Relaxed surfaces of PSi13C14 (R3)

Miller indices refer to the conventional cell with roughly a = 8.1 Å, c = 15.0 Å. A slab's termination, or an adsorbate's site, needn't be the most stable one. Unless it was free, the lattice is the bulk crystal's, which may come from another functional.

A (41-50) slab (98 C, 7 P and 91 Si atoms), relaxed in r2SCAN with the first 84 atoms held:
196
Lattice="13.3861 0 0 5.6372 13.95 0 0 0 23.032" pbc="T T F"
C 13.418 4.739 9.931
Si 13.378 0.006 9.989
C 9.817 0.785 9.984
Si 4.227 0.987 9.97
C 14.087 1.74 9.984
P 8.454 1.991 9.982
C 4.915 2.737 9.981
Si 12.679 2.976 9.971
C 9.135 3.678 9.982
Si 3.522 3.998 9.995
Si 7.736 4.978 9.984
C 4.235 5.736 9.978
Si 11.973 5.992 9.97
C 8.457 6.715 9.995
Si 2.823 6.963 9.991
C 12.687 7.73 9.987
Si 7.057 7.969 9.987
C 3.527 8.707 9.97
Si 11.274 8.969 9.982
C 7.752 9.71 9.982
Si 15.518 9.969 9.98
C 11.977 10.709 9.982
Si 6.343 10.946 9.989
C 16.203 11.718 9.98
Si 10.569 11.96 9.97
C 7.081 12.709 10.03
Si 14.782 12.945 9.984
C 11.27 13.698 9.978
C 3.147 0.689 11.517
Si 10.919 1.008 11.531
C 7.429 1.75 11.466
Si 1.747 1.989 11.52
C 11.632 2.747 11.513
Si 5.984 3.003 11.505
C 2.468 3.725 11.53
Si 10.22 3.974 11.526
C 6.698 4.741 11.523
Si 14.454 4.98 11.522
C 10.924 5.718 11.505
Si 5.285 5.98 11.517
C 15.149 6.721 11.517
Si 9.529 6.979 11.515
C 5.988 7.72 11.517
Si 13.741 7.956 11.525
C 10.214 8.729 11.515
Si 4.58 8.97 11.505
Si 8.793 9.956 11.52
C 5.282 10.708 11.514
Si 13.026 10.966 11.524
C 9.465 11.745 11.519
Si 17.262 11.947 11.505
C 13.736 12.701 11.52
P 8.102 12.952 11.517
C 17.949 13.697 11.516
Si 12.328 13.937 11.507
C 14.478 9.72 11.566
Si 13.382 0.013 13.041
C 4.936 2.728 13.04
Si 11.977 5.981 13.04
C 12.679 7.719 13.049
Si 11.273 8.958 13.041
Si 6.339 10.947 13.042
C 7.078 12.71 13.002
C 11.281 13.707 13.048
C 9.866 0.736 13.065
Si 4.232 0.985 13.062
C 0.709 1.751 13.058
Si 8.465 1.991 13.058
Si 12.682 2.991 13.052
C 9.161 3.731 13.053
Si 3.541 3.99 13.051
C 13.385 4.73 13.052
Si 7.752 4.967 13.06
C 4.226 5.74 13.051
C 8.489 6.73 13.101
Si 16.19 6.966 13.055
Si 7.038 7.977 13.059
C 16.863 8.756 13.055
C 7.747 9.712 13.055
P 15.5 9.962 13.052
C 11.961 10.708 13.052
C 16.181 11.65 13.052
Si 10.568 11.969 13.066
Si 14.781 12.95 13.055
P 7.047 7.975 6.85
C 9.823 0.735 6.887
C 14.062 1.723 6.89
C 4.895 2.732 6.925
C 9.122 3.749 6.881
C 4.201 5.721 6.903
C 8.354 6.765 6.948
C 12.645 7.715 6.899
C 16.849 8.696 6.933
C 7.684 9.638 6.945
C 11.952 10.701 6.893
C 16.165 11.692 6.899
C 7.022 12.681 6.929
C 11.259 13.707 6.909
C 13.391 4.731 7.009
Si 0.21 0.031 7.145
Si 4.433 1.044 7.143
Si 8.674 2.058 7.117
Si 12.892 3.013 7.146
Si 3.731 4.046 7.132
Si 7.941 5.064 7.121
Si 3.021 7.006 7.125
Si 11.461 9.017 7.134
Si 15.693 10.006 7.15
Si 6.556 10.974 7.133
Si 10.787 12.01 7.136
Si 14.995 12.994 7.134
Si 12.167 6.04 7.156
C 3.137 0.752 8.433
Si 10.893 0.994 8.356
Si 1.727 1.985 8.378
C 11.589 2.731 8.423
Si 5.966 2.998 8.397
C 2.394 3.767 8.426
Si 10.188 3.974 8.354
C 6.665 4.723 8.438
P 14.419 4.974 8.392
C 10.874 5.717 8.436
Si 5.283 5.995 8.379
C 15.096 6.658 8.429
Si 9.466 6.977 8.379
C 6.002 7.724 8.442
Si 13.705 7.959 8.381
C 10.183 8.708 8.436
Si 4.587 8.95 8.378
Si 8.777 9.947 8.375
C 5.257 10.71 8.439
Si 13.013 10.949 8.377
C 9.49 11.698 8.426
Si 17.243 11.945 8.373
C 13.712 12.692 8.436
Si 8.104 12.949 8.374
C 17.932 13.691 8.442
Si 12.319 13.938 8.392
C 7.409 1.749 8.494
C 14.411 9.694 8.455
C 14.454 9.715 14.537
C 3.148 0.736 14.603
C 7.366 1.741 14.587
C 11.585 2.742 14.599
C 2.481 3.738 14.594
C 6.65 4.723 14.598
C 10.847 5.767 14.603
C 15.121 6.718 14.602
P 9.485 6.967 14.64
C 5.942 7.709 14.603
Si 13.73 7.953 14.637
C 10.166 8.653 14.603
C 5.258 10.707 14.596
Si 13.013 10.961 14.636
C 9.492 11.688 14.61
C 13.709 12.694 14.6
C 17.932 13.681 14.586
Si 6.677 0.002 14.658
Si 10.897 0.992 14.664
Si 1.763 2.006 14.66
Si 5.948 2.98 14.654
Si 10.18 3.978 14.663
Si 14.449 4.966 14.653
Si 5.24 5.958 14.656
Si 4.553 8.968 14.677
Si 8.774 9.954 14.66
Si 17.241 11.94 14.675
Si 8.107 12.954 14.664
Si 0.202 0.052 15.878
Si 4.431 1.07 15.917
Si 8.652 2.034 15.895
Si 12.874 3.034 15.893
Si 7.938 5.006 15.886
Si 12.186 6.044 15.897
Si 3.03 6.986 15.916
Si 7.232 8.034 15.88
Si 11.482 9.006 15.896
Si 15.725 10 15.915
Si 6.547 11.011 15.891
Si 10.786 12.02 15.902
Si 14.996 12.998 15.903
C 8.455 6.725 16.018
C 9.828 0.735 16.141
C 14.046 1.734 16.117
C 4.84 2.774 16.09
C 9.121 3.727 16.143
C 13.326 4.726 16.101
C 4.16 5.647 16.096
C 12.67 7.728 16.126
C 16.883 8.691 16.148
C 7.717 9.706 16.145
C 11.946 10.693 16.108
C 16.168 11.693 16.147
C 7.012 12.698 16.109
C 11.252 13.707 16.137
P 3.526 3.98 16.191

A (12-38) slab (98 C, 7 P and 91 Si atoms), relaxed in r2SCAN with the first 84 atoms held:
196
Lattice="10.6383 0 0 -1.7725 17.552 0 0 0 23.032" pbc="T T F"
C 9.781 6.916 9.931
C 2.655 1.872 9.987
C 7.922 1.9 9.979
Si 0.886 2.507 9.984
P 6.206 2.508 9.981
C 6.209 4.328 9.981
C 0.887 4.386 9.993
Si 4.421 5.013 9.978
Si 9.76 5.006 9.973
C 4.434 6.896 9.98
Si 2.661 7.532 9.99
Si 7.972 7.529 9.97
C 2.674 9.412 9.983
C 7.978 9.403 9.977
Si 0.894 10.021 9.997
Si 6.217 10.041 9.978
C 0.893 11.9 9.97
C 6.207 11.915 9.98
Si -0.88 12.527 9.985
Si 4.443 12.548 9.982
C -0.857 14.44 10.03
C 4.424 14.419 9.989
Si 2.657 15.051 9.968
Si 7.97 15.055 9.995
C 2.665 16.925 9.98
C 7.972 16.936 9.971
Si 0.897 17.547 9.97
Si 6.192 17.54 9.983
C 0.001 1.881 11.516
C 5.348 1.901 11.467
Si 3.539 2.514 11.506
Si 8.866 2.517 11.526
C 3.545 4.388 11.513
C 8.88 4.397 11.519
Si 1.784 5.026 11.513
Si 7.1 5.006 11.532
C 1.774 6.9 11.516
C 7.098 6.885 11.506
Si 0.011 7.533 11.518
Si 5.326 7.512 11.521
C -0.008 9.404 11.524
Si 3.537 10.04 11.53
Si 8.862 10.037 11.503
C 3.539 11.921 11.507
C 8.87 11.91 11.516
Si 1.759 12.525 11.518
Si 7.102 12.532 11.506
C 1.717 14.437 11.515
C 7.088 14.409 11.523
P 0.001 15.045 11.516
Si 5.318 15.044 11.519
C 0.003 16.865 11.517
C 5.32 16.923 11.529
Si 3.555 17.543 11.509
Si 8.854 17.55 11.514
C 5.348 9.425 11.565
Si 7.99 0.011 13.049
C 2.665 1.87 13.041
Si 4.429 5.022 13.039
C 9.744 6.906 13.042
Si 2.669 7.517 13.041
Si -0.878 12.528 13.044
Si 4.421 12.535 13.049
C -0.857 14.438 13.002
Si 7.972 15.051 13.042
C 7.978 16.925 13.048
C 7.98 1.885 13.051
Si 0.893 2.497 13.056
Si 6.216 2.518 13.053
C 0.915 4.411 13.101
C 6.197 4.389 13.06
Si 9.742 5.025 13.066
C 4.437 6.895 13.051
Si 7.965 7.51 13.054
C 2.655 9.394 13.058
C 7.922 9.422 13.05
Si 0.886 10.029 13.055
P 6.206 10.03 13.052
C 0.887 11.908 13.064
C 6.209 11.85 13.052
C 4.434 14.418 13.052
Si 2.661 15.054 13.061
C 2.674 16.934 13.054
Si 0.894 17.543 13.068
C 7.946 1.846 6.879
C 2.661 1.865 6.911
C 0.867 4.369 6.891
C 6.159 4.365 6.878
C 4.37 6.868 6.914
C 2.634 9.389 6.907
C 7.945 9.403 6.897
C 0.84 11.87 6.927
C 6.102 11.908 6.945
P 4.441 12.549 6.856
C 4.411 14.329 6.946
C -0.914 14.395 6.931
C 2.672 16.922 6.906
C 7.958 16.898 6.892
C 9.758 6.912 7.01
Si 2.861 0.12 7.136
Si 8.149 0.105 7.131
Si 1.073 2.625 7.142
Si 6.38 2.627 7.116
Si 4.583 5.13 7.134
Si 9.936 5.127 7.145
Si 2.813 7.657 7.132
Si 1.062 10.139 7.129
Si 6.352 10.177 7.128
Si 2.868 15.158 7.118
Si 8.144 15.16 7.148
Si 8.136 7.674 7.151
Si -0.719 12.653 7.155
Si 8.839 2.496 8.347
Si 7.071 4.989 8.347
C -0.032 1.865 8.434
Si 3.523 2.502 8.401
C 3.51 4.381 8.444
C 8.836 4.37 8.424
Si 1.738 4.995 8.383
C 1.691 6.9 8.436
C 7.057 6.865 8.425
P -0.02 7.512 8.396
Si 5.291 7.516 8.373
C -0.021 9.325 8.435
C 5.296 9.38 8.446
Si 3.543 10.047 8.378
Si 8.838 10.016 8.378
C 3.559 11.918 8.437
C 8.839 11.892 8.44
Si 1.788 12.525 8.373
Si 7.058 12.52 8.379
C 1.757 14.405 8.42
C 7.074 14.394 8.445
Si 0.012 15.047 8.368
Si 5.297 15.017 8.388
C -0.016 16.915 8.425
C 5.303 16.902 8.433
Si 3.548 17.533 8.395
Si 8.853 17.541 8.366
C 5.329 1.892 8.503
C 5.329 9.408 14.537
C -0.033 1.859 14.604
C 5.285 1.877 14.581
C 3.47 4.397 14.6
C 8.835 4.361 14.607
P 1.758 5.001 14.639
C 1.752 6.817 14.596
C 7.07 6.874 14.599
Si 5.312 7.506 14.638
C -0.028 9.373 14.598
Si 3.525 10.022 14.638
C 3.524 11.89 14.606
C 8.848 11.899 14.601
C 1.754 14.405 14.606
C 7.072 14.386 14.583
C -0.031 16.918 14.607
C 5.33 16.937 14.591
Si 3.525 2.489 14.653
Si 8.833 2.475 14.66
Si 7.069 4.996 14.664
Si -0.03 7.501 14.656
Si 8.844 10.024 14.678
Si 1.76 12.529 14.663
Si 7.083 12.521 14.676
Si 0 15.052 14.662
Si 5.313 15.06 14.652
Si 3.559 17.549 14.655
Si 8.826 17.532 14.656
Si 2.835 0.118 15.896
Si 1.064 2.606 15.88
Si 6.381 2.597 15.908
Si 4.61 5.144 15.908
Si 9.913 5.143 15.88
Si 2.84 7.63 15.896
Si 8.149 7.641 15.901
Si 1.054 10.155 15.893
Si 6.386 10.163 15.913
Si -0.708 12.677 15.895
Si 4.602 12.669 15.896
Si 2.84 15.174 15.901
Si 8.129 15.186 15.899
C 0.901 4.39 16.02
C 7.934 1.782 16.09
C 2.639 1.865 16.136
C 6.166 4.35 16.127
C 4.424 6.89 16.128
C 9.728 6.874 16.143
C 2.627 9.366 16.106
C 0.859 11.894 16.141
C 6.172 11.896 16.146
C -0.917 14.419 16.108
C 4.411 14.406 16.123
C 2.637 16.915 16.123
C 7.87 16.917 16.086
C 7.948 9.38 16.15
P 6.204 17.549 16.182

A (0001) slab (42 C, 3 P and 39 Si atoms), relaxed in r2SCAN with the first 28 atoms held:
84
Lattice="8.1249 0 0 -4.0625 7.0364 0 0 0 26.959" pbc="T T F"
C 3.479 0.67 11.934
C 0.586 1.675 11.947
C 5.806 2.678 11.934
C 2.903 3.689 11.934
C 0 4.691 11.875
C -2.905 5.691 11.947
C 2.319 6.707 11.947
Si 0 0 12.567
Si 5.214 1.011 12.552
Si 2.331 2.015 12.552
Si -0.582 3.003 12.556
Si 4.642 4.01 12.552
Si 1.752 5.031 12.556
Si -1.171 6.039 12.556
C 0 0 14.443
C -0.566 3.017 14.436
C 1.732 5.038 14.436
C -1.166 6.018 14.436
C 5.184 1.047 14.463
C 2.377 2.023 14.463
C 4.626 3.966 14.463
Si 1.744 0.324 15.075
Si 6.973 1.349 15.075
P 4.062 2.345 15.071
Si 1.164 3.365 15.084
Si -1.73 4.346 15.084
Si 3.47 5.364 15.075
Si 0.566 6.362 15.084
C 0 0 7.058
C 5.215 0.99 7.062
C 2.312 2.026 7.062
C -0.584 3.011 7.055
C 4.661 4.021 7.062
C 1.747 5.025 7.055
C -1.163 6.037 7.055
Si 1.742 0.345 7.41
Si 6.955 1.336 7.41
Si 4.062 2.345 7.38
Si 1.152 3.358 7.428
Si -1.731 4.359 7.428
Si 3.491 5.355 7.41
Si 0.578 6.355 7.428
C 1.739 0.354 9.434
C 6.949 1.33 9.434
C 4.062 2.345 9.425
C 3.499 5.353 9.434
C 1.11 3.401 9.469
C -1.673 4.374 9.469
C 0.562 6.298 9.469
Si 3.477 0.665 10.016
Si 0.562 1.678 10.025
Si 5.811 2.679 10.016
Si 2.9 3.693 10.016
P 0 4.691 10.035
Si -2.891 5.711 10.025
Si 2.328 6.685 10.025
C 4.062 2.345 16.881
C 1.738 0.331 16.959
C 6.969 1.34 16.959
C 1.159 3.35 16.956
C -1.741 4.357 16.956
C 3.48 5.366 16.959
C 0.581 6.365 16.956
Si 3.479 0.652 17.578
Si 0.578 1.679 17.598
Si 5.821 2.687 17.578
Si 2.888 3.697 17.578
Si 0 4.691 17.608
Si -2.898 5.696 17.598
Si 2.32 6.698 17.598
C 0 4.691 19.417
C 3.491 0.635 19.539
C 0.549 1.628 19.501
C 5.83 2.706 19.539
C 2.866 3.696 19.539
C -2.927 5.747 19.501
C 2.378 6.698 19.501
Si 5.253 1.008 19.745
Si 2.309 1.983 19.745
Si 4.625 4.045 19.745
P 0 0 20.272
Si -0.528 3.091 20.305
Si 1.649 5.033 20.305
Si -1.121 5.948 20.305

A (12-32) slab (70 C, 5 P and 65 Si atoms), relaxed in r2SCAN with the first 43 atoms held:
140
Lattice="10.6383 0 0 -2.6604 10.749 0 0 0 24.4477" pbc="T T F"
C -0.003 3.072 10.065
Si 10.628 0 11.875
Si 2.666 1.547 11.88
Si 7.977 1.528 11.877
P -0.001 3.072 11.886
Si 5.32 3.07 11.887
Si 2.669 4.594 11.876
Si 7.982 4.621 11.879
Si -0.012 6.147 11.875
Si 5.311 6.128 11.895
Si 2.651 7.687 11.895
Si 7.99 7.682 11.888
Si 0.013 9.213 11.898
Si 5.308 9.226 11.892
Si 2.652 10.746 11.896
C 3.54 0.012 12.524
C 8.864 0.002 12.508
C 6.204 1.537 12.512
C 0.857 1.587 12.492
C 3.551 3.066 12.521
C 8.922 3.074 12.494
C 0.857 4.559 12.49
C 6.214 4.6 12.512
C 3.531 6.141 12.504
C 8.865 6.147 12.513
C 0.885 7.667 12.515
C -1.766 9.225 12.502
C 3.541 9.216 12.513
C 6.202 7.679 12.573
Si 8.854 0.004 14.382
Si 0.878 1.545 14.402
Si 6.217 1.54 14.395
Si 3.536 3.083 14.399
Si 8.879 3.07 14.406
Si 0.88 4.604 14.404
Si 6.195 4.607 14.383
Si 3.544 6.134 14.384
Si 8.872 6.154 14.387
Si 0.887 7.676 14.394
P 6.204 7.679 14.393
Si -1.764 9.201 14.383
Si 3.549 9.228 14.387
Si 0.878 10.735 14.403
Si 8.823 0.037 6.601
Si 3.573 3.05 6.572
Si 8.836 3.099 6.687
P 6.197 4.601 6.671
Si 8.853 6.075 6.699
Si 0.941 7.78 6.683
Si 3.41 9.269 6.696
Si 0.983 10.666 6.721
Si 0.863 1.539 7.186
Si 6.193 1.554 7.213
Si 0.874 4.599 7.229
Si 3.567 6.121 7.154
Si 6.203 7.653 7.155
Si -1.772 9.191 7.199
C 1.802 0.005 7.386
C 7.081 0.011 7.441
C 4.42 1.528 7.436
C 9.724 1.552 7.437
C 1.799 3.067 7.446
C 1.771 6.153 7.414
C -0.886 7.642 7.375
C 4.408 7.713 7.381
C 7.067 9.224 7.403
C 7.062 3.132 7.462
C -0.895 4.587 7.494
C 4.488 4.587 7.454
C 7.068 6.074 7.463
C 1.761 9.204 7.662
Si 1.787 0.004 9.347
Si 4.427 1.531 9.332
Si 9.744 1.526 9.347
Si -0.892 7.678 9.307
Si 4.437 7.688 9.35
Si 4.428 10.739 9.333
Si 1.787 3.083 9.38
Si 7.09 3.081 9.37
Si -0.892 4.616 9.374
Si 4.445 4.6 9.36
Si 7.086 6.141 9.366
Si 1.756 6.15 9.359
P 1.769 9.219 9.399
Si 7.097 9.211 9.36
C 2.665 1.539 9.978
C 7.97 1.531 9.98
C 5.318 3.058 9.993
C 2.669 4.622 9.988
C 7.977 4.61 9.989
C -0.007 6.159 9.98
C 5.311 6.15 10.004
C 2.633 7.725 9.983
C 7.98 7.676 9.991
C 0.052 9.212 9.986
C 5.319 9.215 9.979
C -2.654 10.743 9.982
C 2.629 10.701 9.997
C 7.061 6.202 14.945
C 4.496 7.677 14.948
C 7.06 9.161 14.949
C 7.095 0.004 14.988
C 4.429 1.536 15.003
C 9.75 1.523 14.974
C 1.763 3.074 14.987
C 7.103 3.088 14.97
C -0.896 4.615 14.986
C 4.432 4.611 14.985
C 1.777 6.145 14.965
C -0.885 7.677 14.983
C 1.784 9.201 14.989
C -0.907 10.747 14.972
P 4.433 1.538 16.885
Si 1.803 0.014 16.994
Si 7.067 0.021 17.005
Si 9.756 1.533 16.963
Si 1.801 3.065 17.006
Si 7.066 3.057 16.996
Si -0.89 4.597 16.999
Si 4.428 4.574 17.009
Si 7.087 6.147 16.965
Si 1.776 6.157 16.966
Si -0.891 7.685 16.989
Si 4.443 7.673 16.969
Si 1.774 9.249 17.017
Si 7.085 9.219 16.985
C 0.018 0.004 17.33
C 2.751 1.538 17.346
C 7.984 1.541 17.349
C 5.275 2.991 17.347
C 7.957 4.601 17.335
C -0.001 6.143 17.347
C 5.317 6.12 17.349
C 2.669 7.702 17.329
C 5.274 0.085 17.352
C 0.018 3.06 17.356
C 2.656 4.619 17.358
C 7.971 7.681 17.354
C 0.002 9.218 17.36
C 5.302 9.227 17.359

A (02-21) slab (42 C, 3 P and 39 Si atoms), relaxed in r2SCAN with the first 32 atoms held:
84
Lattice="8.1249 0 0 -4.0625 10.3012 0 0 0 23.8174" pbc="T T F"
C 4.626 4.125 10.102
Si 0 7.327 10.106
C -1.743 6.648 10.286
Si 1.744 9.843 10.362
C 0 9.154 10.533
Si -0.582 2.049 10.605
C 5.806 1.369 10.78
Si 1.164 4.592 10.828
C -0.566 3.883 11.019
Si 2.892 7.089 11.075
C 1.157 6.417 11.274
Si -3.496 9.624 11.336
C 2.896 8.915 11.523
Si 2.331 1.82 11.566
C 0.586 1.153 11.76
P 4.062 4.347 11.818
C 2.377 3.682 11.993
Si -2.31 6.86 12.056
C 4.062 6.119 12.232
Si -0.592 9.388 12.306
Si 5.214 1.591 12.544
C -2.33 8.692 12.478
C 3.479 0.912 12.736
Si -1.152 4.125 12.789
C 5.184 3.46 12.944
Si 0.579 6.623 13.049
C -1.159 5.949 13.221
Si 2.333 9.165 13.299
Si 0 1.375 13.532
C 0.564 8.474 13.527
C 6.381 0.697 13.712
Si 1.744 3.891 13.788
Si 5.62 5.394 7.173
C 4.105 4.432 7.281
C -2.351 7.176 7.325
Si -0.783 8.004 7.397
Si 5.049 0.252 7.524
C 3.896 3.053 7.548
C -0.587 9.751 7.603
C 5.051 2.109 7.781
Si 0.652 5.171 7.773
Si 6.82 2.719 7.908
C -1.114 4.506 8.039
C 0.605 7.044 8.2
P -3.965 10.264 8.184
Si 2.222 7.843 8.388
Si 2.041 2.595 8.526
C 2.374 9.675 8.492
C 0.074 1.77 8.673
Si 3.439 5.034 8.879
Si -2.911 7.559 9.049
C 1.741 4.35 9.09
C 3.474 6.874 9.281
Si -1.185 10.057 9.325
C -2.958 9.406 9.514
Si 4.6 2.283 9.68
C 2.904 1.565 9.812
Si -1.722 4.809 9.884
C 0.009 3.203 13.929
C 1.776 5.709 14.148
Si 3.502 6.383 14.057
Si -2.852 8.918 14.322
C 3.541 8.21 14.447
Si 2.945 1.116 14.557
C 1.204 0.457 14.68
Si 4.684 3.659 14.807
C 2.962 2.958 14.893
C 4.601 5.469 15.246
Si -1.751 6.234 15.155
P -0.064 8.749 15.324
C -1.663 8.051 15.365
C 4.08 0.166 15.606
Si 5.766 0.904 15.651
C 5.885 2.725 15.797
Si -0.565 3.474 15.867
Si 1.159 6.07 15.943
C -0.468 5.279 16.043
Si 2.75 8.613 16.11
C 1.138 7.863 16.221
Si 0.439 0.9 16.307
Si 2.32 3.426 16.571
C 3.007 10.3 16.611
C 0.747 2.583 16.84
Si 3.519 5.541 16.901

A (21-31) slab (56 C, 4 P and 52 Si atoms), relaxed in r2SCAN with the first 43 atoms held:
112
Lattice="6.8672 0 0 -0.6851 15.943 0 0 0 24.087" pbc="T T F"
Si 3.435 1.934 10.144
C 2.745 13.132 10.079
C 4.104 0.182 10.265
Si 4.118 4.898 10.325
C 4.817 3.168 10.455
Si 4.826 7.894 10.506
C 5.495 6.14 10.632
Si 5.478 10.884 10.689
C 6.185 9.15 10.83
P 6.18 13.871 10.877
C -0.023 12.182 11.015
Si 0.672 0.92 11.064
C 0.642 15.073 11.194
Si 1.382 3.898 11.259
C 2.055 2.148 11.404
Si 2.054 6.878 11.445
C 2.747 5.141 11.579
Si 2.742 9.888 11.632
C 3.456 8.122 11.821
Si 3.429 12.856 11.801
C 4.117 11.12 11.955
Si 4.127 15.868 11.989
C 4.85 14.101 12.098
Si 5.495 2.9 12.187
C 6.187 1.158 12.335
Si 6.185 5.889 12.363
C -0.001 4.139 12.514
Si 0 8.865 12.549
C 0.684 7.127 12.698
Si 0.689 11.872 12.763
C 1.359 10.121 12.884
Si 1.372 14.836 12.944
Si 2.765 1.889 13.124
C 2.072 13.106 13.074
C 3.435 0.136 13.251
Si 3.417 4.88 13.308
C 4.124 3.145 13.449
P 4.12 7.867 13.496
C 4.783 6.177 13.634
Si 4.793 10.859 13.683
C 5.449 9.069 13.813
Si 5.503 13.836 13.878
C 6.176 12.087 14.023
Si 2.811 14.714 7.13
C 4.723 0.086 7.28
C 3.145 12.942 7.27
Si 4.275 1.809 7.392
C 5.437 3.148 7.453
Si 4.931 4.836 7.561
C 2.299 11.847 7.573
C 6.078 6.176 7.677
Si -0.025 13.804 7.745
Si 5.617 7.876 7.754
C -0.005 9.127 7.82
Si 6.368 10.815 7.906
C 0.863 12.071 7.958
P 1.941 3.951 8.072
C 1.282 15.137 8.115
Si 1.428 0.902 8.288
C 2.695 2.232 8.332
C 3.34 5.148 8.498
C 3.975 8.301 8.528
Si 3.275 10.197 8.518
Si 2.787 6.909 8.619
Si 4.148 12.889 8.809
C 4.848 11.172 8.923
Si 4.792 15.84 8.952
Si 6.176 2.926 9.129
C 5.545 14.098 9.193
C -0.036 1.169 9.322
Si -0.002 5.891 9.318
C 0.724 4.146 9.486
Si 0.69 8.915 9.523
C 1.355 7.16 9.694
Si 1.394 11.901 9.794
C 2.046 10.149 9.926
Si 2.05 14.867 9.93
Si 0.015 0.86 14.059
C -0.002 15.077 14.185
C 1.377 2.129 14.341
Si 0.665 3.864 14.267
Si 1.334 6.853 14.497
C 2.016 5.115 14.572
C 2.755 8.105 14.699
Si 2.016 9.871 14.676
C 3.386 11.12 14.947
Si 2.705 12.871 14.876
Si 3.386 15.863 15.048
C 4.074 14.123 15.137
Si 4.806 2.862 15.209
C 5.471 1.136 15.26
C 6.218 4.007 15.586
Si 5.59 5.82 15.61
C 0.012 7.092 15.687
Si 6.262 8.802 15.756
C 0.662 10.095 15.836
Si 0.074 11.825 15.92
C 1.324 13.155 16.01
P 2.097 1.912 16.054
Si 0.733 14.887 16.083
C 2.679 0.264 16.183
Si 2.92 4.784 16.189
C 3.381 3.069 16.323
Si 3.698 7.784 16.312
Si 4.372 10.811 16.484
C 4.064 6.08 16.61
Si 5.066 13.845 16.685
C 4.75 9.112 16.785
Si 6.304 0.981 16.913
C 5.44 12.139 16.967
Si 0.26 3.252 17.209
C 6.109 15.217 17.156

A (11-20) slab (42 C, 3 P and 39 Si atoms), relaxed in r2SCAN with the first 32 atoms held:
84
Lattice="6.8672 0 0 -2.7458 10.2778 0 0 0 25.9656" pbc="T T F"
Si -0.006 3.658 10.934
Si -1.371 8.824 10.936
C 0.011 10.096 10.922
C 1.395 4.958 10.981
Si 6.188 0.729 11.514
C 0.686 2.014 11.506
Si 4.806 5.861 11.495
C -0.702 7.161 11.5
Si 4.124 2.936 12.074
C 5.491 4.219 12.082
Si 2.733 8.078 12.084
C 4.115 9.352 12.1
Si 3.435 0.001 12.666
C 4.805 1.283 12.666
P 2.059 5.137 12.666
C 3.388 6.38 12.666
Si 1.357 2.201 13.245
C 2.722 3.539 13.229
Si 0.005 7.352 13.232
C 1.38 8.632 13.252
C 2.063 0.56 13.823
Si -0.692 4.391 13.818
C 0.728 5.671 13.788
Si -2.041 9.54 13.83
Si 5.488 1.478 14.41
C -0.005 2.752 14.409
Si 4.118 6.597 14.418
C -1.372 7.877 14.398
Si 3.435 3.685 14.998
C 4.817 4.957 14.985
Si 2.054 8.797 14.997
C 3.456 10.097 15.043
Si 3.445 3.737 7.187
C 4.177 5.379 7.199
C 4.055 2.077 7.431
C 3.2 6.46 7.476
Si 2.881 0.785 7.698
Si 1.519 5.856 7.66
Si 0.519 2.85 7.987
C 1.837 4.1 7.952
C 0.67 9.398 8.011
Si -0.548 8.183 8.304
P 4.029 10.237 8.44
C 1.282 1.217 8.556
Si 5.421 5.198 8.573
C 0.003 6.457 8.564
Si 4.794 2.203 9.128
Si 3.467 7.294 9.123
C -0.751 3.528 9.176
C -2.099 8.659 9.16
C 5.538 0.545 9.74
Si 2.767 4.402 9.74
Si 1.402 9.541 9.711
C 4.14 5.704 9.839
Si 2.05 1.457 10.338
C 3.421 2.739 10.338
C 2.078 7.884 10.298
Si 0.701 6.627 10.36
C 4.097 2.027 15.524
Si 2.746 0.735 15.578
Si 1.419 5.872 15.597
C 2.758 7.163 15.577
Si 0.691 2.956 16.142
C 2.075 4.214 16.166
Si -0.739 8.1 16.209
C 0.647 9.371 16.155
C 1.308 1.205 16.711
C -0.037 6.429 16.722
Si 5.443 5.163 16.8
P 4.12 10.219 16.801
Si 4.794 2.129 17.31
C -0.755 3.467 17.293
C -2.094 8.692 17.266
Si 3.513 7.36 17.49
Si 1.651 9.421 17.724
C 5.528 0.518 17.753
C 4.139 5.707 17.906
Si 2.868 4.445 18.103
C 3.377 2.669 18.341
Si 0.921 6.521 18.303
Si 1.852 1.812 18.412
C 2.013 7.882 18.467
Si 0.344 3.54 18.757
C 1.327 4.951 19.025
